Relaxed point defects in BaGeTeO6 (P-6c2)

Each is one defect in a periodic cell, named by the atoms that it adds and removes. Nearby atoms may have rearranged, and its site needn't be the most stable one. Unless it was free, the lattice is the bulk crystal's, which may come from another functional.

O in place of one Te atom (Ba8Ge8O49Te7, charge -4), loosely relaxed in r2SCAN:
72
Lattice="10.2184 0 0 5.1092 8.8494 0 0 0 11.6669" pbc="T T T"
Te 5.082 5.783 0.002
Te 10.176 5.963 0.02
Ge 12.783 7.393 0.049
Ge 5.012 2.799 0.11
Ge 10.398 2.991 0.284
O 6.781 8.569 0.767
O 6.797 2.85 0.914
O 6.709 5.914 0.925
O 9.16 7.318 0.868
O 7.106 0.055 1.047
O 9.18 1.751 1.106
O 4.492 4.381 1.146
O 9.514 4.548 1.126
O 4.128 7.109 1.101
O 11.699 6.289 1.206
O 4.392 1.749 1.345
O 11.413 2.732 1.69
Ba 0.294 0.19 2.664
Ba 2.549 4.384 2.844
Ba 7.589 4.405 2.843
Ba 10.198 8.814 2.787
O 1.99 0.017 4.757
O 7.044 0.01 4.818
O 4.165 1.726 4.78
O 9.266 1.707 4.811
O 6.706 2.737 4.798
O 11.801 2.762 4.809
O 4.549 4.424 4.76
O 9.623 4.417 4.796
O 11.789 6.142 4.793
O 6.685 6.155 4.756
O 9.213 7.145 4.772
O 14.323 7.184 4.767
Te 2.58 1.494 5.848
Te 5.096 5.935 5.835
Te 7.688 1.474 5.894
Ge 5.137 2.969 5.856
Ge 10.226 2.957 5.876
Te 10.208 5.91 5.871
Ge 7.657 7.391 5.85
Ge 12.768 7.393 5.87
O 3.166 0.003 6.9
O 3.573 2.743 6.941
O 5.699 4.453 6.926
O 8.612 6.127 6.936
O 13.73 6.117 6.925
O 6.086 7.193 6.911
O 1.011 1.733 6.956
O 6.102 1.747 6.969
O 8.667 2.749 6.969
O 10.809 4.429 6.96
O 11.194 7.166 6.956
O 13.392 8.838 6.964
Ba 4.995 0.005 8.881
Ba 2.55 4.384 8.886
Ba 7.532 4.39 8.907
Ba 0.319 0.099 9.004
O 7.891 8.4 9.814
O 5.997 6.779 10.343
O 6.151 1.683 10.515
O 3.536 2.577 10.533
O 8.861 2.665 10.518
O 5.431 4.228 10.539
O 8.717 6.004 10.483
O 1.235 2.027 10.628
O 11.247 7.164 10.59
O 13.452 8.805 10.59
O 13.635 6.053 10.685
O 10.977 4.462 10.819
O 2.514 1.74 11.237
Ge 7.582 7.502 11.324
Te 7.729 1.517 11.582

O in place of one Te atom (Ba8Ge8O49Te7, charge +3, atomic moments summing to 0.9 μB), loosely relaxed in r2SCAN:
72
Lattice="10.2184 0 0 5.1092 8.8494 0 0 0 11.6669" pbc="T T T"
Te 7.703 1.466 0.062
Ge 5.236 3.022 0.144
Ge 10.197 3.018 0.081
O 1.969 0.012 0.198
O 2.847 2.164 0.313
O 1.687 2.913 1.03
O 4.196 7.215 1.012
O 9.21 7.199 0.953
O 9.359 1.712 1.103
O 9.704 4.482 1.123
O 6.668 6.143 1.117
O 11.85 6.183 1.088
O 12.269 8.839 1.14
O 3.905 1.958 1.236
O 6.717 2.689 1.217
O 4.605 4.47 1.182
Ba 7.699 4.424 3.045
Ba 5.13 8.802 3.009
Ba 10.24 8.803 3.007
Ba 12.804 4.483 3.057
O 9.237 1.671 4.739
O 6.65 2.705 4.749
O 9.686 4.351 4.749
O 6.66 6.13 4.721
O 9.225 7.065 4.725
O 14.304 7.109 4.739
O 7.139 8.793 4.724
O 12.189 8.819 4.732
O 4.146 1.686 4.768
O 1.571 2.66 4.758
O 4.522 4.385 4.769
O 11.783 6.129 4.76
Te 2.568 1.421 5.848
Te 7.652 1.464 5.813
Ge 10.238 2.886 5.842
Te 10.217 5.839 5.845
Te 5.106 5.877 5.829
Ge 7.683 7.325 5.815
Ge 12.748 7.354 5.827
Ge 5.097 2.928 5.853
O 0.977 1.63 6.923
O 6.101 1.727 6.935
O 8.677 2.666 6.913
O 5.649 4.398 6.939
O 10.801 4.358 6.934
O 8.635 6.082 6.904
O 13.775 6.184 6.946
O 6.137 7.098 6.898
O 11.206 7.088 6.936
O 8.263 8.776 6.923
O 13.253 8.818 6.922
O 3.554 2.657 6.955
Ba 2.566 4.432 8.646
Ba 15.164 8.646 8.559
Ba 10.292 8.843 8.648
Ba 7.645 4.361 8.652
O 0.967 1.583 10.432
O 6.204 6.91 10.439
O 8.775 6.12 10.451
O 8.26 0.034 10.586
O 1.82 0.533 10.576
O 10.859 4.35 10.594
O 5.677 4.355 10.613
O 13.752 6.144 10.56
O 11.279 7.162 10.557
O 6.024 1.686 10.747
O 8.681 2.748 10.652
O 3.478 2.91 10.926
Te 5.078 5.879 11.643
Te 10.337 5.912 11.634
Ge 7.676 7.018 11.591
Ge 12.823 7.415 11.663

O in place of one Te atom (Ba8Ge8O49Te7, charge +1, atomic moments summing to 0.9 μB), loosely relaxed in r2SCAN:
72
Lattice="10.2184 0 0 5.1092 8.8494 0 0 0 11.6669" pbc="T T T"
Te 7.625 1.442 0.005
Ge 5.266 3.112 0.105
O 2.273 0.093 0.156
Ge 10.207 2.847 0.194
O 2.987 2.276 0.347
O 9.235 7.158 0.964
O 14.337 7.299 0.979
O 12.053 8.794 1.002
O 9.487 4.454 1.055
O 11.811 6.113 1.065
O 6.657 6.288 1.122
O 9.098 1.624 1.186
O 4.08 2.053 1.224
O 6.68 2.685 1.184
O 4.638 4.573 1.172
O 11.403 2.619 1.523
Ba 0.201 0.076 2.849
Ba 2.572 4.351 2.925
Ba 10.212 8.832 2.934
Ba 7.668 4.421 2.974
O 9.285 1.629 4.745
O 6.695 2.687 4.74
O 9.682 4.334 4.744
O 4.559 4.384 4.745
O 6.712 6.129 4.724
O 11.823 6.078 4.732
O 4.146 7.145 4.722
O 9.256 7.075 4.726
O 7.178 8.804 4.749
O 12.182 8.8 4.72
O 4.175 1.691 4.783
O 1.605 2.66 4.787
Te 7.685 1.429 5.801
Ge 5.143 2.937 5.845
Ge 10.259 2.872 5.841
Te 10.247 5.829 5.819
Te 5.137 5.888 5.805
Ge 7.709 7.327 5.831
Ge 12.788 7.33 5.787
Te 2.606 1.428 5.877
O 6.134 1.709 6.926
O 8.7 2.643 6.907
O 5.715 4.404 6.91
O 10.814 4.352 6.927
O 3.565 6.128 6.901
O 8.668 6.075 6.9
O 6.149 7.114 6.898
O 11.238 7.081 6.901
O 8.31 8.78 6.943
O 13.302 8.788 6.902
O 1.02 1.646 6.954
O 3.598 2.677 6.967
Ba 7.685 4.326 8.698
Ba 12.755 4.409 8.72
Ba 15.222 8.718 8.663
Ba 10.331 8.824 8.703
O 8.717 6.142 10.44
O 6.165 7.03 10.443
O 13.755 6.143 10.545
O 11.226 7.018 10.5
O 13.209 8.837 10.494
O 1.898 0.802 10.582
O 6.018 1.791 10.637
O 5.766 4.476 10.634
O 10.824 1.395 10.681
O 8.662 2.697 10.666
O 10.888 4.251 10.702
O 3.561 2.964 10.914
Te 10.261 5.812 11.643
Te 5.088 5.987 11.647
Ge 7.685 7.161 11.567
Ge 12.729 7.372 11.616

O in place of one Te atom (Ba8Ge8O49Te7, charge -1, atomic moments summing to 0.8 μB), loosely relaxed in r2SCAN:
72
Lattice="10.2184 0 0 5.1092 8.8494 0 0 0 11.6669" pbc="T T T"
Te 7.692 1.5 0.016
Ge 12.771 7.399 0.014
Ge 10.296 2.986 0.243
O 6.63 2.756 1.041
O 4.497 4.437 1.011
O 6.694 6.128 1.042
O 9.229 7.245 0.988
O 7.032 0.011 1.064
O 9.496 4.545 1.061
O 11.763 6.185 1.092
O 14.332 7.169 1.087
O 7.082 8.72 1.126
O 4.349 1.829 1.173
O 9.11 1.789 1.243
O 11.558 2.712 1.407
Ba 2.549 4.341 2.833
Ba 0.081 0.114 2.87
Ba 7.623 4.403 2.908
Ba 10.174 8.821 2.902
O 4.532 4.401 4.748
O 6.68 6.136 4.748
O 4.133 1.705 4.772
O 9.234 1.701 4.779
O 6.667 2.702 4.761
O 11.771 2.719 4.792
O 9.615 4.398 4.78
O 11.78 6.112 4.767
O 9.207 7.129 4.759
O 14.324 7.154 4.755
O 7.09 8.839 4.767
O 12.169 8.824 4.76
Te 7.652 1.452 5.849
Ge 5.108 2.949 5.847
Te 5.097 5.896 5.828
Ge 7.649 7.365 5.845
Ge 12.759 7.355 5.836
Te 2.557 1.472 5.86
Ge 10.21 2.938 5.862
Te 10.203 5.889 5.856
O 6.079 1.708 6.935
O 3.555 2.716 6.941
O 8.652 2.691 6.947
O 5.703 4.415 6.919
O 8.617 6.124 6.931
O 13.737 6.119 6.921
O 6.087 7.147 6.917
O 11.19 7.15 6.931
O 8.238 8.826 6.938
O 13.337 8.817 6.931
O 11.198 1.709 6.953
O 10.77 4.405 6.957
Ba 5.048 0.083 8.816
Ba 7.694 4.371 8.801
Ba 12.756 4.405 8.805
Ba 15.315 8.837 8.766
O 3.757 2.661 10.336
O 2.793 0.078 10.372
O 6.232 1.781 10.486
O 5.686 4.456 10.526
O 8.661 6.272 10.481
O 6.07 7.127 10.542
O 11.234 7.171 10.549
O 8.305 -0.001 10.63
O 1.127 1.652 10.578
O 8.859 2.665 10.644
O 13.725 6.165 10.572
O 10.832 4.413 10.664
O 2.334 1.229 11.13
Ge 5.074 2.954 11.563
Te 5.087 5.916 11.646
Te 10.208 5.948 11.637
Ge 7.62 7.419 11.632

O in place of one Te atom (Ba8Ge8O49Te7, charge -3, atomic moments summing to 0.9 μB), loosely relaxed in r2SCAN:
72
Lattice="10.2184 0 0 5.1092 8.8494 0 0 0 11.6669" pbc="T T T"
Te 10.189 5.959 0.019
Ge 12.782 7.384 0.048
Ge 5.056 2.811 0.154
Ge 10.325 3.003 0.209
O 6.818 8.585 0.834
O 6.713 5.967 0.91
O 9.17 7.277 0.912
O 6.816 2.844 0.952
O 7.113 0.037 1.073
O 9.2 1.738 1.117
O 9.549 4.524 1.133
O 4.137 7.121 1.087
O 4.529 4.405 1.166
O 11.724 6.252 1.186
O 4.366 1.771 1.352
O 11.498 2.723 1.51
Ba 0.215 0.132 2.728
Ba 10.184 8.832 2.809
Ba 2.562 4.373 2.854
Ba 7.596 4.441 2.866
O 6.68 6.162 4.749
O 1.992 0.015 4.756
O 7.051 0.012 4.808
O 4.161 1.726 4.776
O 9.265 1.707 4.802
O 6.702 2.737 4.791
O 11.794 2.75 4.792
O 4.547 4.425 4.756
O 9.628 4.416 4.78
O 11.792 6.144 4.783
O 9.211 7.143 4.761
O 14.326 7.182 4.757
Te 2.578 1.495 5.846
Te 5.095 5.933 5.831
Ge 7.66 7.387 5.846
Te 7.687 1.477 5.888
Ge 5.135 2.966 5.852
Ge 10.223 2.959 5.868
Te 10.209 5.907 5.859
Ge 12.77 7.397 5.861
O 3.153 0.002 6.906
O 1.008 1.737 6.95
O 3.57 2.743 6.941
O 5.694 4.451 6.924
O 8.617 6.126 6.931
O 13.734 6.127 6.923
O 6.091 7.183 6.913
O 11.198 7.161 6.945
O 6.103 1.747 6.966
O 8.668 2.75 6.963
O 10.809 4.428 6.95
O 13.393 8.841 6.961
Ba 12.76 4.412 8.837
Ba 7.545 4.394 8.881
Ba 10.114 8.844 8.866
Ba 0.302 0.06 8.957
O 7.928 8.468 9.93
O 6.003 6.793 10.345
O 8.858 2.665 10.548
O 8.706 6.008 10.507
O 6.148 1.68 10.552
O 1.236 2.02 10.572
O 3.478 2.548 10.565
O 5.411 4.209 10.553
O 11.243 7.169 10.596
O 13.448 8.81 10.6
O 13.636 6.052 10.671
O 10.93 4.457 10.76
O 2.464 1.803 11.275
Ge 7.597 7.473 11.375
Te 7.725 1.495 11.618
Te 5.074 5.796 11.656

O in place of one Ge atom (Ba8Ge7O49Te8, charge +2, atomic moments summing to 1.7 μB), loosely relaxed in r2SCAN:
72
Lattice="10.2184 0 0 5.1092 8.8494 0 0 0 11.6669" pbc="T T T"
Te 7.443 1.321 0.018
Te 5.156 5.905 0.007
Te 10.2 5.961 0.027
Ge 12.814 7.263 0.017
O 9.673 2.692 0.073
O 1.931 0.027 1.007
O 9.228 1.773 1.006
O 4.127 1.719 1.058
O 1.757 2.725 1.114
O 6.646 2.651 1.09
O 4.564 4.428 1.108
O 11.793 6.106 1.088
O 6.707 6.177 1.102
O 4.131 7.143 1.089
O 9.221 7.206 1.098
O 9.592 4.544 1.178
O 12.172 8.743 1.155
Ba 5.061 0.008 3.021
Ba 7.578 4.441 3.005
Ba 2.588 4.468 2.996
Ba 5.176 8.797 2.994
O 4.136 1.749 4.745
O 9.24 1.699 4.742
O 11.771 2.714 4.737
O 4.569 4.419 4.748
O 9.627 4.397 4.747
O 11.794 6.136 4.743
O 6.677 6.174 4.74
O 9.219 7.113 4.738
O 14.324 7.138 4.743
O 7.138 8.842 4.718
O 6.674 2.707 4.76
O 12.19 8.831 4.755
Te 2.563 1.483 5.823
Te 7.671 1.461 5.841
Ge 10.217 2.932 5.828
Ge 5.125 2.957 5.845
Te 5.113 5.91 5.837
Te 10.221 5.879 5.827
Ge 7.677 7.378 5.826
Ge 12.769 7.367 5.831
O 0.989 1.705 6.908
O 6.099 1.727 6.929
O 3.568 2.708 6.919
O 8.675 2.694 6.935
O 5.692 4.427 6.932
O 10.79 4.396 6.916
O 8.652 6.153 6.922
O 13.763 6.153 6.921
O 6.124 7.147 6.915
O 11.221 7.115 6.914
O 8.24 8.84 6.904
O 13.337 8.824 6.932
Ba 10.205 8.812 8.636
Ba 2.61 4.411 8.662
Ba 7.682 4.473 8.677
Ba 5.112 8.816 8.681
O 10.84 4.64 10.441
O 6.049 1.718 10.517
O 1.077 1.76 10.451
O 3.588 2.744 10.542
O 8.279 8.825 10.53
O 5.763 4.408 10.615
O 3.568 6.103 10.585
O 8.633 6.15 10.608
O 6.112 7.143 10.563
O 11.249 7.137 10.566
O 13.344 8.826 10.624
O 8.702 2.693 10.752
Te 2.58 1.47 11.576
Ge 5.064 3.003 11.66
Ge 7.647 7.402 11.65

O in place of one Ge atom (Ba8Ge7O49Te8, charge -2), loosely relaxed in r2SCAN:
72
Lattice="10.2184 0 0 5.1092 8.8494 0 0 0 11.6669" pbc="T T T"
Te 2.483 1.493 0.007
Ge 7.685 7.381 0.009
Ge 12.764 7.397 0.003
Te 7.618 1.469 0.348
O 9.566 4.368 0.747
O 11.803 5.959 0.804
O 4.173 1.648 1.011
O 4.437 4.426 1.01
O 9.268 6.945 1.024
O 6.682 6.08 1.074
O 14.278 7.086 1.14
O 11.996 8.71 1.142
O 7.154 8.753 1.142
O 6.477 2.759 1.224
O 1.696 2.553 1.301
O 8.747 1.71 1.776
Ba 7.789 4.346 2.847
Ba 12.733 4.393 2.812
Ba 0.079 0.036 2.858
Ba 10.046 8.813 2.857
O 9.693 4.372 4.737
O 6.688 6.103 4.734
O 11.81 6.132 4.741
O 9.225 7.077 4.731
O 14.339 7.162 4.746
O 7.152 8.81 4.724
O 7.057 0 4.752
O 4.187 1.699 4.76
O 9.288 1.679 4.775
O 1.613 2.688 4.754
O 6.717 2.757 4.769
O 4.511 4.401 4.76
Te 2.603 1.436 5.832
Te 7.692 1.469 5.827
Ge 10.273 2.912 5.837
Ge 5.142 2.958 5.838
Te 5.105 5.902 5.825
Te 10.244 5.866 5.837
Ge 7.678 7.327 5.82
Ge 12.766 7.38 5.825
O 1.022 1.663 6.912
O 6.132 1.743 6.931
O 3.596 2.667 6.937
O 8.711 2.695 6.93
O 5.703 4.426 6.925
O 10.862 4.38 6.893
O 8.641 6.069 6.894
O 13.744 6.135 6.907
O 6.113 7.155 6.897
O 11.196 7.156 6.906
O 8.287 8.786 6.902
O 13.355 8.83 6.92
Ba 10.205 0.02 8.847
Ba 5.054 0.151 8.805
Ba 2.603 4.368 8.79
Ba 7.774 4.365 8.809
O 10.618 4.843 9.899
O 1.149 1.602 10.405
O 8.548 6.266 10.436
O 3.605 2.698 10.538
O 13.785 6.257 10.512
O 11.238 7.395 10.539
O 6.255 1.782 10.642
O 5.694 4.44 10.562
O 6.078 7.2 10.634
O 8.344 8.824 10.667
O 8.4 0.108 10.87
O 8.632 2.841 10.922
Te 10.236 5.935 11.321
Ge 5.077 2.934 11.65
O 9.845 3.161 11.652
Te 5.098 5.911 11.659

O in place of one Ge atom (Ba8Ge7O49Te8, charge -4), loosely relaxed in r2SCAN:
72
Lattice="10.2184 0 0 5.1092 8.8494 0 0 0 11.6669" pbc="T T T"
Te 7.681 1.553 0.022
Te 2.44 1.429 0.076
O 11.93 6.032 0.836
O 9.811 4.347 0.93
O 6.74 5.991 0.947
O 6.53 2.777 1.031
O 4.463 4.431 0.978
O 9.321 7.037 0.956
O 4.174 7.155 1.004
O 12.088 8.784 1.004
O 4.15 1.637 1.053
O 7.17 8.627 1.119
O 8.851 1.757 1.432
O 1.642 2.324 1.483
O 10.16 4.667 2.336
Ba 10.271 0.206 2.721
Ba 7.767 4.271 2.754
Ba 12.702 4.351 2.751
Ba 10.169 8.742 2.757
O 4.146 1.684 4.726
O 6.695 2.708 4.745
O 4.523 4.388 4.717
O 6.711 6.1 4.725
O 11.779 6.097 4.74
O 14.339 7.146 4.704
O 7.082 8.828 4.73
O 12.17 8.819 4.728
O 9.262 1.683 4.779
O 11.772 2.727 4.767
O 9.227 7.135 4.759
O 9.532 4.383 4.869
Te 7.67 1.441 5.823
Te 2.56 1.464 5.808
Ge 5.126 2.939 5.801
Te 5.114 5.886 5.782
Ge 12.772 7.342 5.791
Ge 7.658 7.353 5.817
Ge 10.219 2.938 5.869
Te 10.21 5.876 5.85
O 1 1.697 6.922
O 6.086 1.69 6.898
O 3.573 2.695 6.894
O 5.708 4.405 6.881
O 10.837 4.402 6.934
O 3.526 6.094 6.86
O 8.641 6.153 6.939
O 11.216 7.146 6.897
O 6.08 7.157 6.872
O 8.243 8.827 6.893
O 13.355 8.796 6.892
O 8.668 2.652 6.951
Ba 5.056 0.014 8.806
Ba 2.601 4.367 8.809
Ba 7.749 4.352 8.834
Ba 10.207 0.088 8.866
O 10.708 4.634 10.093
O 3.591 6.218 10.45
O 8.652 6.188 10.428
O 1.058 1.543 10.549
O 8.479 2.65 10.458
O 5.606 4.376 10.457
O 6.148 7.119 10.509
O 11.251 7.246 10.475
O 8.302 0.021 10.611
O 6.005 1.636 10.584
O 3.454 2.727 10.635
O 8.319 8.824 10.624
Te 10.309 5.833 11.424
Ge 5.035 2.881 11.614
Te 5.126 5.878 11.571
Ge 7.743 7.321 11.601
Ge 12.789 7.42 11.589

O in place of one Ge atom (Ba8Ge7O49Te8, charge +1, atomic moments summing to 0.8 μB), loosely relaxed in r2SCAN:
72
Lattice="10.2184 0 0 5.1092 8.8494 0 0 0 11.6669" pbc="T T T"
Te 7.479 1.393 0.049
Ge 5.074 3.03 0.002
Ge 12.816 7.325 0.004
Ge 7.714 7.36 0.001
Te 2.621 1.465 0.134
O 9.656 2.883 0.15
O 11.837 6.017 0.94
O 9.44 4.513 0.963
O 4.28 1.697 1.092
O 9.203 1.881 1.084
O 6.669 2.734 1.091
O 4.552 4.467 1.092
O 6.722 6.123 1.067
O 9.29 6.945 1.079
O 14.356 7.168 1.085
O 7.264 8.748 1.192
O 12.226 8.798 1.191
O 1.647 2.553 1.265
Ba 0.091 0.014 2.94
Ba 12.755 4.409 2.907
Ba 7.613 4.463 2.981
Ba 10.145 8.777 2.967
O 9.231 1.705 4.734
O 11.771 2.694 4.738
O 4.523 4.406 4.741
O 9.639 4.393 4.729
O 11.779 6.146 4.717
O 6.656 6.154 4.742
O 9.191 7.099 4.735
O 14.324 7.153 4.736
O 7.105 8.823 4.738
O 12.173 8.843 4.739
O 4.133 1.706 4.752
O 6.661 2.725 4.75
Te 2.554 1.465 5.832
Te 7.656 1.472 5.826
Ge 5.105 2.948 5.836
Ge 10.218 2.932 5.824
Te 5.083 5.895 5.829
Te 10.219 5.877 5.819
Ge 7.654 7.358 5.835
Ge 12.756 7.374 5.811
O 6.089 1.723 6.921
O 11.191 1.696 6.913
O 3.554 2.695 6.925
O 8.666 2.703 6.921
O 5.677 4.417 6.92
O 10.801 4.397 6.9
O 8.642 6.131 6.91
O 13.73 6.145 6.907
O 6.1 7.124 6.921
O 11.2 7.136 6.896
O 8.217 8.819 6.919
O 13.332 8.83 6.912
Ba 2.573 4.393 8.741
Ba 7.711 4.471 8.703
Ba 5.094 8.806 8.699
Ba 10.167 8.847 8.684
O 10.721 4.557 10.278
O 6.088 1.775 10.525
O 3.596 6.204 10.532
O 8.663 6.271 10.463
O 3.202 0.026 10.644
O 1.12 1.495 10.601
O 5.722 4.439 10.576
O 6.139 7.198 10.597
O 11.263 7.317 10.595
O 8.286 0.063 10.659
O 3.531 2.759 10.666
O 8.688 2.771 10.767
Te 10.281 5.882 11.447
Te 5.153 5.938 11.654

O in place of one Ge atom (Ba8Ge7O49Te8, charge -1, atomic moments summing to 0.9 μB), loosely relaxed in r2SCAN:
72
Lattice="10.2184 0 0 5.1092 8.8494 0 0 0 11.6669" pbc="T T T"
Te 2.57 1.448 0
Ge 5.101 2.961 0.006
Te 7.614 1.448 0.362
O 9.536 4.375 0.744
O 11.787 5.964 0.809
O 4.433 4.429 1.026
O 9.264 6.966 0.993
O 4.159 1.676 1.069
O 6.671 6.089 1.074
O 14.267 7.084 1.14
O 11.987 8.697 1.142
O 7.171 8.761 1.113
O 1.689 2.575 1.209
O 6.482 2.739 1.251
O 8.787 1.673 1.742
Ba 7.772 4.357 2.869
Ba 12.743 4.451 2.855
Ba 5.174 8.843 2.879
Ba 10.087 8.783 2.906
O 1.617 2.69 4.747
O 9.697 4.373 4.735
O 6.684 6.113 4.733
O 11.803 6.141 4.74
O 9.221 7.073 4.734
O 14.331 7.155 4.745
O 7.156 8.813 4.724
O 7.064 0.002 4.754
O 4.19 1.702 4.758
O 9.292 1.677 4.77
O 6.716 2.757 4.763
O 4.514 4.407 4.753
Te 2.606 1.44 5.831
Te 7.696 1.477 5.821
Ge 10.277 2.913 5.833
Ge 5.145 2.963 5.834
Te 5.105 5.903 5.826
Te 10.24 5.865 5.843
Ge 7.676 7.33 5.826
Ge 12.764 7.382 5.829
O 1.027 1.668 6.915
O 6.141 1.755 6.929
O 3.601 2.67 6.935
O 8.718 2.694 6.928
O 5.7 4.429 6.926
O 10.863 4.381 6.895
O 8.641 6.074 6.9
O 13.747 6.144 6.912
O 6.109 7.157 6.903
O 11.198 7.152 6.908
O 8.285 8.789 6.904
O 13.349 8.835 6.922
Ba 5.1 0.136 8.756
Ba 2.612 4.382 8.777
Ba 7.762 4.367 8.79
Ba 15.281 8.843 8.807
O 10.64 4.811 9.933
O 8.554 6.271 10.414
O 1.143 1.625 10.476
O 13.779 6.251 10.512
O 11.239 7.391 10.523
O 3.628 2.675 10.559
O 5.698 4.442 10.576
O 6.066 7.204 10.628
O 8.313 8.816 10.61
O 6.235 1.768 10.678
O 8.384 0.106 10.856
O 8.614 2.852 10.93
Te 10.239 5.944 11.307
O 9.806 3.18 11.659
Te 5.085 5.914 11.661
Ge 7.667 7.349 11.66
Ge 12.76 7.391 11.664

O in place of one Ge atom (Ba8Ge7O49Te8, charge -3, atomic moments summing to 0.9 μB), loosely relaxed in r2SCAN:
72
Lattice="10.2184 0 0 5.1092 8.8494 0 0 0 11.6669" pbc="T T T"
Te 7.704 1.522 0.029
Te 2.452 1.457 0.089
O 9.507 4.409 0.888
O 11.849 6.011 0.854
O 4.512 4.399 1.026
O 6.753 6.004 0.971
O 9.325 7.024 0.959
O 12.101 8.752 1.022
O 4.163 1.616 1.051
O 6.546 2.733 1.058
O 4.154 7.091 1.064
O 7.166 8.658 1.135
O 8.885 1.723 1.424
O 1.698 2.406 1.491
O 10.15 4.257 2.042
Ba 10.258 0.159 2.76
Ba 7.615 4.264 2.845
Ba 2.568 4.404 2.794
Ba 10.192 8.795 2.789
O 4.155 1.698 4.729
O 11.794 2.745 4.746
O 4.55 4.39 4.716
O 6.7 6.109 4.723
O 11.777 6.129 4.713
O 9.217 7.147 4.729
O 14.336 7.139 4.703
O 7.082 8.84 4.717
O 12.186 8.835 4.729
O 9.259 1.706 4.754
O 6.683 2.7 4.754
O 9.585 4.411 4.78
Te 7.685 1.449 5.829
Te 2.562 1.47 5.797
Ge 5.128 2.939 5.824
Ge 10.229 2.957 5.827
Te 5.11 5.895 5.799
Te 10.211 5.901 5.824
Ge 7.652 7.365 5.804
Ge 12.775 7.357 5.792
O 0.998 1.718 6.898
O 6.107 1.704 6.915
O 3.575 2.691 6.903
O 8.678 2.693 6.917
O 5.703 4.412 6.896
O 10.824 4.419 6.897
O 8.637 6.149 6.907
O 13.733 6.097 6.86
O 6.083 7.165 6.873
O 11.21 7.165 6.881
O 8.236 8.832 6.886
O 13.375 8.809 6.895
Ba 5.038 0.056 8.781
Ba 7.748 4.345 8.819
Ba 2.596 4.351 8.793
Ba 10.228 0.119 8.864
O 10.723 4.631 10.144
O 8.467 2.627 10.45
O 8.637 6.213 10.424
O 5.639 4.367 10.493
O 3.572 6.162 10.51
O 6.12 7.121 10.544
O 11.285 7.288 10.464
O 1.063 1.573 10.576
O 6.021 1.605 10.611
O 3.485 2.734 10.643
O 8.307 8.826 10.637
O 13.464 8.835 10.652
Te 10.305 5.923 11.356
Ge 5.061 2.86 11.625
Te 5.132 5.852 11.604
Ge 7.714 7.347 11.615
Ge 12.818 7.401 11.627

Ba in place of one O atom (Ba9Ge8O47Te8, charge +2), loosely relaxed in r2SCAN:
72
Lattice="10.2184 0 0 5.1092 8.8494 0 0 0 11.6669" pbc="T T T"
Te 4.937 6.039 0.028
Ge 7.621 7.389 0.042
Ge 5.057 3.205 0.05
Te 7.403 1.608 0.235
Ba 10.038 0.52 0.469
O 11.72 2.721 0.808
O 9.637 4.272 0.77
O 11.667 6.088 1.013
O 2.178 0.097 1.122
O 4.141 1.874 1.092
O 4.294 4.581 1.054
O 11.835 8.832 1.105
O 6.469 6.345 1.186
O 9.071 6.978 1.195
O 14.094 7.215 1.161
O 6.425 2.988 1.253
Ba 12.691 4.384 2.947
Ba 7.754 4.582 2.929
Ba 10.042 8.802 2.993
Ba 5.402 8.435 3.424
O 9.305 1.579 4.681
O 1.652 2.579 4.737
O 6.747 2.768 4.714
O 9.738 4.283 4.714
O 6.622 6.198 4.743
O 12.139 8.803 4.723
O 4.239 1.71 4.798
O 4.515 4.405 4.813
O 11.805 6.064 4.791
O 9.227 6.963 4.771
O 14.241 7.041 4.797
O 7.371 8.769 4.772
Te 7.69 1.45 5.748
Ge 10.307 2.822 5.793
Ge 5.186 2.962 5.835
Te 2.69 1.418 5.897
Te 10.239 5.756 5.869
Te 5.101 5.88 5.905
Ge 7.747 7.287 5.926
Ge 12.698 7.342 5.856
O 1.053 1.584 6.885
O 6.184 1.776 6.904
O 8.76 2.608 6.86
O 10.868 4.279 6.912
O 8.634 5.963 6.938
O 6.134 7.16 6.929
O 13.275 8.81 6.884
O 3.645 2.663 6.979
O 5.718 4.418 6.97
O 13.79 6.213 7.009
O 11.181 7.049 6.958
O 8.351 8.757 6.982
Ba 10.061 0.027 8.602
Ba 2.694 4.464 8.646
Ba 5.255 0.104 8.711
Ba 7.695 4.222 8.774
O 1.313 1.764 10.247
O 10.842 4.726 10.248
O 9.068 2.477 10.403
O 3.667 2.837 10.51
O 7.988 0.017 10.606
O 6.099 2.009 10.617
O 5.672 4.646 10.634
O 8.453 6.116 10.612
O 13.63 6.271 10.574
O 10.96 7.288 10.623
O 8.399 8.792 10.614
O 5.964 7.405 10.708
Ge 10.516 3.202 11.099
Te 2.769 1.521 11.531
Te 10.087 5.94 11.617
Ge 12.522 7.443 11.651
